Relaxed structures: F-43m GaSb(100) on Pnnm In4Te3(010)

6 cells of GaSb(100) on 2 of In4Te3(010), with [011] along [001]; the film is strained by +3.0% and −1.0% in the plane and −0.8% along its normal. The learned potential PET-MAD placed the film on the substrate, for up to three pairs of terminations. DFT then relaxed up to 6 Å on each side of the interface, with the rest of the substrate held and the rest of the film rigid, and the same atoms of each slab alone.

The interface (48 Ga, 48 In, 48 Sb and 36 Te atoms), relaxed in r2SCAN+rVV10:
180
Lattice="-8.8999 0 0 -4.45 -12.8343 0 0 0 64" pbc="T T F"
Te -8.902 -4.59 7.051
Te -4.452 -4.59 7.051
In -8.903 -1.486 7.473
In -4.453 -1.486 7.473
In -6.678 -4.644 8.81
In -2.228 -4.644 8.81
Te -6.675 -1.88 9.832
Te -2.225 -1.88 9.832
In -6.668 -6.073 11.204
In -2.218 -6.073 11.204
Te -11.117 -11.062 11.602
Te -6.667 -11.062 11.602
In -8.902 -1.93 11.8
In -4.452 -1.93 11.8
Te -8.895 -4.679 12.57
Te -4.445 -4.679 12.57
In -11.129 -8.464 12.724
In -6.679 -8.464 12.724
In -8.889 -12.258 13.07
In -4.439 -12.258 13.07
Te -8.9 -8.214 14.597
Te -4.45 -8.214 14.597
Te -6.675 -1.911 14.908
Te -2.225 -1.911 14.908
In -6.675 -5.079 14.98
In -2.225 -5.079 14.98
In -8.9 -10.96 15.533
In -4.45 -10.96 15.533
In -8.9 -1.874 16.697
In -4.45 -1.874 16.697
In -11.125 -7.755 17.25
In -6.675 -7.755 17.25
Te -11.125 -10.923 17.322
Te -6.675 -10.923 17.322
Te -8.9 -4.62 17.633
Te -4.45 -4.62 17.633
In -8.9 -0.322 19.014
In -4.45 -0.322 19.014
In -6.675 -4.424 19.503
In -2.225 -4.424 19.503
Te -8.9 -8.17 19.67
Te -4.45 -8.17 19.67
Te -6.675 -1.753 20.449
Te -2.225 -1.753 20.449
In -8.9 -10.842 20.616
In -4.45 -10.842 20.616
In -11.125 -6.739 21.105
In -6.675 -6.739 21.105
Te -11.125 -11.037 22.486
Te -6.675 -11.037 22.486
Te -8.9 -4.506 22.797
Te -4.45 -4.506 22.797
In -8.9 -1.338 22.869
In -4.45 -1.338 22.869
In -11.125 -8.291 23.422
In -6.675 -8.291 23.422
In -6.675 -4.543 24.586
In -2.225 -4.543 24.586
In -8.9 -11.496 25.139
In -4.45 -11.496 25.139
Te -8.9 -8.328 25.211
Te -4.45 -8.328 25.211
Te -6.675 -1.797 25.522
Te -2.225 -1.797 25.522
In -6.676 -5.863 27.076
In -2.225 -5.868 27.072
In -8.9 -2.063 27.347
In -4.451 -2.064 27.347
Te -11.126 -10.896 27.53
Te -6.676 -10.89 27.522
Te -8.901 -4.583 28.533
Te -4.45 -4.583 28.533
In -8.902 -12.437 28.69
In -4.447 -12.437 28.69
In -11.129 -8.214 28.654
In -6.679 -8.209 28.664
Te -8.915 -8.192 30.579
Te -4.442 -8.192 30.578
In -8.818 -10.981 31.018
In -4.54 -10.981 31.017
Te -11.129 -11.477 32.728
Te -6.679 -11.482 32.807
In -11.133 -9.003 34.176
In -6.687 -6.695 34.168
Ga -6.683 -9.357 34.306
Ga -2.237 -6.351 34.467
Ga -6.684 -0.622 34.775
Sb -9.201 -1.046 35.285
Sb -4.167 -1.046 35.285
Sb -8.898 -5.299 35.393
Sb -4.476 -5.299 35.393
Sb -8.87 -9.604 35.738
Sb -4.497 -9.605 35.739
Ga -8.891 -3.068 36.99
Ga -4.477 -3.068 36.989
Ga -8.902 -11.897 37.063
Ga -4.471 -11.897 37.064
Ga -8.899 -7.375 37.133
Ga -4.467 -7.376 37.133
Sb -11.137 -11.758 38.546
Sb -6.684 -3.189 38.516
Sb -2.234 -3.194 38.504
Sb -6.687 -11.758 38.564
Sb -11.133 -7.436 38.588
Sb -6.683 -7.426 38.602
Ga -11.134 -9.598 40.105
Ga -6.684 -9.598 40.105
Ga -6.684 -5.319 40.105
Ga -2.235 -5.319 40.105
Ga -6.684 -1.041 40.105
Ga -2.235 -1.041 40.105
Sb -8.909 -9.597 41.589
Sb -4.459 -9.597 41.589
Sb -8.909 -5.319 41.589
Sb -4.459 -5.319 41.589
Sb -8.909 -1.041 41.589
Sb -4.459 -1.041 41.589
Ga -8.909 -11.736 43.136
Ga -4.459 -11.736 43.136
Ga -8.909 -7.458 43.136
Ga -4.459 -7.458 43.136
Ga -8.909 -3.18 43.136
Ga -4.459 -3.18 43.136
Sb -11.134 -11.736 44.62
Sb -6.684 -11.736 44.62
Sb -11.134 -7.458 44.62
Sb -6.684 -7.458 44.62
Sb -6.684 -3.18 44.62
Sb -2.234 -3.18 44.62
Ga -11.134 -9.598 46.168
Ga -6.684 -9.598 46.168
Ga -6.684 -5.319 46.168
Ga -2.235 -5.319 46.168
Ga -6.684 -1.041 46.168
Ga -2.235 -1.041 46.168
Sb -8.909 -9.597 47.652
Sb -4.459 -9.597 47.652
Sb -8.909 -5.319 47.652
Sb -4.459 -5.319 47.652
Sb -8.909 -1.041 47.652
Sb -4.459 -1.041 47.652
Ga -8.909 -11.736 49.199
Ga -4.459 -11.736 49.199
Ga -8.909 -7.458 49.199
Ga -4.459 -7.458 49.199
Ga -8.909 -3.18 49.199
Ga -4.459 -3.18 49.199
Sb -11.134 -11.736 50.683
Sb -6.684 -11.736 50.683
Sb -11.134 -7.458 50.683
Sb -6.684 -7.458 50.683
Sb -6.684 -3.18 50.683
Sb -2.234 -3.18 50.683
Ga -11.134 -9.598 52.23
Ga -6.684 -9.598 52.23
Ga -6.684 -5.319 52.23
Ga -2.235 -5.319 52.23
Ga -6.684 -1.041 52.23
Ga -2.235 -1.041 52.23
Sb -8.919 -9.592 53.701
Sb -4.449 -9.594 53.702
Sb -8.899 -5.316 53.702
Sb -4.469 -5.314 53.701
Sb -8.919 -1.035 53.701
Sb -4.449 -1.038 53.702
Ga -8.909 -11.731 55.294
Ga -4.457 -11.733 55.297
Ga -8.907 -7.455 55.297
Ga -4.458 -7.453 55.294
Ga -8.909 -3.175 55.294
Ga -4.457 -3.177 55.297
Sb -11.129 -12.074 56.86
Sb -6.684 -11.387 56.861
Sb -6.679 -7.796 56.86
Sb -11.134 -7.109 56.861
Sb -2.229 -3.518 56.86
Sb -6.684 -2.83 56.861
Ga -11.131 -9.592 56.978
Ga -6.681 -5.314 56.978
Ga -2.231 -1.035 56.978

The strained slab of F-43m GaSb(100) alone (48 Ga and 48 Sb atoms), relaxed in r2SCAN+rVV10:
96
Lattice="-8.8999 0 0 -4.45 -12.8343 0 0 0 35.84" pbc="T T F"
Ga -6.683 -9.608 7.075
Sb -4.154 -9.608 7.15
Ga -2.233 -5.331 7.076
Ga -6.683 -1.052 7.074
Sb -4.153 -1.052 7.149
Sb -9.213 -9.608 7.15
Sb -8.604 -5.33 7.15
Sb -4.763 -5.33 7.15
Sb -9.213 -1.052 7.15
Ga -8.911 -11.747 8.804
Ga -4.461 -11.747 8.804
Ga -8.911 -7.469 8.805
Ga -4.462 -7.469 8.804
Ga -8.911 -3.191 8.805
Ga -4.461 -3.191 8.804
Sb -11.136 -11.75 10.319
Sb -6.687 -11.746 10.319
Sb -11.137 -7.468 10.319
Sb -6.687 -7.472 10.319
Sb -6.687 -3.19 10.319
Sb -2.237 -3.193 10.319
Ga -11.136 -9.609 11.865
Ga -6.687 -9.609 11.865
Ga -6.686 -5.331 11.865
Ga -2.237 -5.331 11.865
Ga -6.687 -1.053 11.865
Ga -2.237 -1.053 11.865
Sb -8.911 -9.608 13.349
Sb -4.461 -9.608 13.349
Sb -8.911 -5.33 13.349
Sb -4.461 -5.33 13.349
Sb -8.911 -1.052 13.349
Sb -4.461 -1.052 13.349
Ga -8.912 -11.748 14.896
Ga -4.462 -11.748 14.896
Ga -8.912 -7.47 14.896
Ga -4.462 -7.47 14.896
Ga -8.912 -3.192 14.896
Ga -4.462 -3.192 14.896
Sb -11.136 -11.747 16.38
Sb -6.686 -11.747 16.38
Sb -11.136 -7.469 16.38
Sb -6.686 -7.469 16.38
Sb -6.686 -3.191 16.38
Sb -2.236 -3.191 16.38
Ga -11.136 -9.609 17.928
Ga -6.687 -9.609 17.928
Ga -6.686 -5.331 17.928
Ga -2.237 -5.331 17.928
Ga -6.687 -1.053 17.928
Ga -2.237 -1.053 17.928
Sb -8.911 -9.608 19.412
Sb -4.461 -9.608 19.412
Sb -8.911 -5.33 19.412
Sb -4.461 -5.33 19.412
Sb -8.911 -1.052 19.412
Sb -4.461 -1.052 19.412
Ga -8.912 -11.748 20.959
Ga -4.462 -11.748 20.959
Ga -8.912 -7.47 20.959
Ga -4.462 -7.47 20.959
Ga -8.912 -3.192 20.959
Ga -4.462 -3.192 20.959
Sb -11.136 -11.747 22.443
Sb -6.686 -11.747 22.443
Sb -11.136 -7.469 22.443
Sb -6.686 -7.469 22.443
Sb -6.686 -3.191 22.443
Sb -2.236 -3.191 22.443
Ga -11.136 -9.609 23.99
Ga -6.687 -9.609 23.99
Ga -6.686 -5.331 23.99
Ga -2.237 -5.331 23.99
Ga -6.687 -1.053 23.99
Ga -2.237 -1.053 23.99
Sb -8.921 -9.603 25.461
Sb -4.451 -9.605 25.462
Sb -8.901 -5.327 25.462
Sb -4.471 -5.325 25.461
Sb -8.921 -1.047 25.461
Sb -4.451 -1.049 25.462
Ga -8.911 -11.742 27.054
Ga -4.459 -11.744 27.057
Ga -8.909 -7.466 27.057
Ga -4.461 -7.464 27.054
Ga -8.911 -3.186 27.054
Ga -4.459 -3.188 27.057
Sb -11.131 -12.086 28.62
Sb -6.686 -11.398 28.621
Sb -6.681 -7.808 28.62
Sb -11.136 -7.12 28.621
Sb -2.231 -3.53 28.62
Sb -6.686 -2.842 28.621
Ga -11.133 -9.603 28.738
Ga -6.683 -5.325 28.738
Ga -2.233 -1.047 28.738

The interface (48 Ga, 48 In, 48 Sb and 36 Te atoms), relaxed in r2SCAN+rVV10:
180
Lattice="-8.8999 0 0 -4.45 -12.8343 0 0 0 64.8" pbc="T T F"
Te -8.902 -4.59 6.844
Te -4.452 -4.59 6.844
In -8.903 -1.486 7.266
In -4.453 -1.486 7.266
In -6.678 -4.644 8.603
In -2.228 -4.644 8.603
Te -6.675 -1.88 9.624
Te -2.225 -1.88 9.624
In -6.668 -6.073 10.997
In -2.218 -6.073 10.997
Te -11.117 -11.062 11.395
Te -6.667 -11.062 11.395
In -8.902 -1.93 11.592
In -4.452 -1.93 11.592
Te -8.895 -4.679 12.362
Te -4.445 -4.679 12.362
In -11.129 -8.464 12.517
In -6.679 -8.464 12.517
In -8.889 -12.258 12.862
In -4.439 -12.258 12.862
Te -8.9 -8.214 14.389
Te -4.45 -8.214 14.389
Te -6.675 -1.911 14.701
Te -2.225 -1.911 14.701
In -6.675 -5.079 14.773
In -2.225 -5.079 14.773
In -8.9 -10.96 15.325
In -4.45 -10.96 15.325
In -8.9 -1.874 16.489
In -4.45 -1.874 16.489
In -11.125 -7.755 17.042
In -6.675 -7.755 17.042
Te -11.125 -10.923 17.114
Te -6.675 -10.923 17.114
Te -8.9 -4.62 17.426
Te -4.45 -4.62 17.426
In -8.9 -0.322 18.806
In -4.45 -0.322 18.806
In -6.675 -4.424 19.296
In -2.225 -4.424 19.296
Te -8.9 -8.17 19.462
Te -4.45 -8.17 19.462
Te -6.675 -1.753 20.241
Te -2.225 -1.753 20.241
In -8.9 -10.842 20.408
In -4.45 -10.842 20.408
In -11.125 -6.739 20.897
In -6.675 -6.739 20.897
Te -11.125 -11.037 22.278
Te -6.675 -11.037 22.278
Te -8.9 -4.506 22.59
Te -4.45 -4.506 22.59
In -8.9 -1.338 22.662
In -4.45 -1.338 22.662
In -11.125 -8.291 23.214
In -6.675 -8.291 23.214
In -6.675 -4.543 24.378
In -2.225 -4.543 24.378
In -8.9 -11.496 24.931
In -4.45 -11.496 24.931
Te -8.9 -8.328 25.003
Te -4.45 -8.328 25.003
Te -6.675 -1.797 25.315
Te -2.225 -1.797 25.315
In -2.224 -5.878 26.844
In -6.704 -5.812 26.857
In -8.901 -2.063 27.158
In -4.452 -2.082 27.16
Te -11.107 -11.031 27.321
Te -6.683 -11.053 27.382
In -11.095 -8.314 28.246
In -6.733 -8.284 28.163
Te -8.921 -4.593 28.337
Te -4.452 -4.622 28.327
In -8.928 -12.516 28.643
In -4.395 -12.488 28.639
Te -4.5 -8.258 30.006
Te -8.898 -8.252 30.138
In -8.803 -11.02 30.996
In -4.545 -10.949 30.973
Te -11.094 -10.302 32.609
In -3.923 -6.493 32.663
Te -6.629 -11.716 32.785
Sb -1.931 -3.98 32.953
Sb -6.762 -7.614 33.227
In -9.691 -7.713 33.37
Sb -5.571 -0.889 34.004
Ga -6.542 -9.848 34.724
Ga -6.851 -3.071 34.804
Ga -10.864 -5.746 34.936
Ga -10.97 -11.404 35.037
Ga -6.654 -5.612 34.987
Ga -2.034 -2.43 34.977
Sb -4.339 -10.463 36.23
Sb -8.754 -10.39 36.245
Sb -4.312 -6.135 36.275
Sb -8.752 -1.941 36.365
Sb -4.216 -1.809 36.354
Sb -8.773 -6.082 36.538
Ga -4.324 -8.306 37.842
Ga -4.38 -12.552 37.872
Ga -8.766 -12.467 37.901
Ga -8.827 -8.32 37.914
Ga -4.369 -4.061 37.884
Ga -8.838 -3.955 38.017
Sb -11.034 -12.556 39.391
Sb -6.584 -12.556 39.391
Sb -11.034 -8.278 39.391
Sb -6.584 -8.278 39.391
Sb -6.584 -3.999 39.391
Sb -2.134 -3.999 39.391
Ga -11.034 -10.417 40.938
Ga -6.585 -10.417 40.938
Ga -6.585 -6.139 40.938
Ga -2.135 -6.139 40.938
Ga -6.585 -1.861 40.938
Ga -2.135 -1.861 40.938
Sb -8.809 -10.417 42.422
Sb -4.359 -10.417 42.422
Sb -8.809 -6.139 42.422
Sb -4.359 -6.139 42.422
Sb -8.809 -1.861 42.422
Sb -4.359 -1.861 42.422
Ga -8.809 -12.556 43.97
Ga -4.359 -12.556 43.97
Ga -8.809 -8.278 43.97
Ga -4.359 -8.278 43.97
Ga -8.809 -4 43.97
Ga -4.359 -4 43.97
Sb -11.034 -12.556 45.454
Sb -6.584 -12.556 45.454
Sb -11.034 -8.278 45.454
Sb -6.584 -8.278 45.454
Sb -6.584 -3.999 45.454
Sb -2.134 -3.999 45.454
Ga -11.034 -10.417 47.001
Ga -6.585 -10.417 47.001
Ga -6.585 -6.139 47.001
Ga -2.135 -6.139 47.001
Ga -6.585 -1.861 47.001
Ga -2.135 -1.861 47.001
Sb -8.809 -10.417 48.485
Sb -4.359 -10.417 48.485
Sb -8.809 -6.139 48.485
Sb -4.359 -6.139 48.485
Sb -8.809 -1.861 48.485
Sb -4.359 -1.861 48.485
Ga -8.809 -12.556 50.032
Ga -4.359 -12.556 50.032
Ga -8.809 -8.278 50.032
Ga -4.359 -8.278 50.032
Ga -8.809 -4 50.032
Ga -4.359 -4 50.032
Sb -11.034 -12.556 51.516
Sb -6.584 -12.556 51.516
Sb -11.034 -8.278 51.516
Sb -6.584 -8.278 51.516
Sb -6.584 -3.999 51.516
Sb -2.134 -3.999 51.516
Ga -11.032 -10.441 53.074
Ga -6.582 -10.394 53.068
Ga -6.582 -6.163 53.074
Ga -2.132 -6.116 53.068
Ga -2.132 -1.885 53.074
Ga -6.582 -1.838 53.068
Sb -8.802 -10.406 54.57
Sb -4.359 -10.402 54.573
Sb -8.809 -6.124 54.573
Sb -4.352 -6.128 54.57
Sb -8.802 -1.85 54.57
Sb -4.359 -1.846 54.573
Ga -8.195 -12.543 56.001
Ga -4.98 -12.545 55.985
Ga -9.43 -8.267 55.985
Ga -3.745 -8.265 56.001
Ga -8.195 -3.987 56.001
Ga -4.98 -3.989 55.985
Sb -6.578 -12.633 57.963
Sb -11.028 -8.355 57.963
Sb -6.578 -4.077 57.963

The strained slab of F-43m GaSb(100) alone (48 Ga and 48 Sb atoms), relaxed in r2SCAN+rVV10:
96
Lattice="-8.8999 0 0 -4.45 -12.8343 0 0 0 38.4" pbc="T T F"
Sb -11.844 -12.587 6.931
Sb -5.859 -8.287 6.858
Sb -2.885 -3.989 6.874
Ga -11.06 -10.924 8.678
Ga -6.576 -9.906 8.672
Ga -6.575 -6.669 8.672
Ga -2.153 -5.625 8.669
Ga -2.044 -2.4 8.66
Ga -6.503 -1.369 8.667
Sb -8.815 -10.424 10.055
Sb -4.373 -10.438 10.092
Sb -8.817 -6.159 10.053
Sb -4.366 -6.139 10.085
Sb -8.732 -1.956 10.069
Sb -4.278 -1.785 10.06
Ga -4.372 -12.603 11.617
Ga -8.838 -8.291 11.634
Ga -4.367 -8.286 11.642
Ga -4.369 -3.974 11.611
Ga -8.8 -12.541 11.663
Ga -8.801 -4.043 11.663
Sb -11.039 -12.57 13.126
Sb -6.589 -12.57 13.126
Sb -11.039 -8.292 13.126
Sb -6.589 -8.292 13.126
Sb -6.589 -4.014 13.126
Sb -2.139 -4.014 13.126
Ga -11.039 -10.432 14.674
Ga -6.589 -10.432 14.674
Ga -6.589 -6.153 14.674
Ga -2.139 -6.153 14.674
Ga -6.589 -1.875 14.674
Ga -2.139 -1.875 14.674
Sb -8.814 -10.431 16.158
Sb -4.364 -10.431 16.158
Sb -8.814 -6.153 16.158
Sb -4.364 -6.153 16.158
Sb -8.814 -1.875 16.158
Sb -4.364 -1.875 16.158
Ga -8.814 -12.571 17.705
Ga -4.364 -12.571 17.705
Ga -8.814 -8.293 17.705
Ga -4.364 -8.293 17.705
Ga -8.814 -4.014 17.705
Ga -4.364 -4.014 17.705
Sb -11.039 -12.57 19.189
Sb -6.589 -12.57 19.189
Sb -11.039 -8.292 19.189
Sb -6.589 -8.292 19.189
Sb -6.589 -4.014 19.189
Sb -2.139 -4.014 19.189
Ga -11.039 -10.432 20.736
Ga -6.589 -10.432 20.736
Ga -6.589 -6.153 20.736
Ga -2.139 -6.153 20.736
Ga -6.589 -1.875 20.736
Ga -2.139 -1.875 20.736
Sb -8.814 -10.431 22.22
Sb -4.364 -10.431 22.22
Sb -8.814 -6.153 22.22
Sb -4.364 -6.153 22.22
Sb -8.814 -1.875 22.22
Sb -4.364 -1.875 22.22
Ga -8.814 -12.571 23.768
Ga -4.364 -12.571 23.768
Ga -8.814 -8.293 23.768
Ga -4.364 -8.293 23.768
Ga -8.814 -4.014 23.768
Ga -4.364 -4.014 23.768
Sb -11.039 -12.57 25.252
Sb -6.589 -12.57 25.252
Sb -11.039 -8.292 25.252
Sb -6.589 -8.292 25.252
Sb -6.589 -4.014 25.252
Sb -2.139 -4.014 25.252
Ga -11.036 -10.455 26.809
Ga -6.586 -10.408 26.803
Ga -6.587 -6.177 26.809
Ga -2.136 -6.13 26.803
Ga -6.586 -1.852 26.803
Ga -2.137 -1.899 26.809
Sb -8.807 -10.421 28.305
Sb -4.363 -10.416 28.308
Sb -8.813 -6.138 28.308
Sb -4.357 -6.143 28.305
Sb -8.807 -1.864 28.305
Sb -4.363 -1.86 28.308
Ga -8.2 -12.557 29.736
Ga -4.984 -12.559 29.72
Ga -9.434 -8.281 29.72
Ga -3.75 -8.279 29.736
Ga -8.2 -4.001 29.736
Ga -4.984 -4.003 29.72
Sb -6.583 -12.647 31.698
Sb -11.033 -8.369 31.698
Sb -6.583 -4.091 31.698
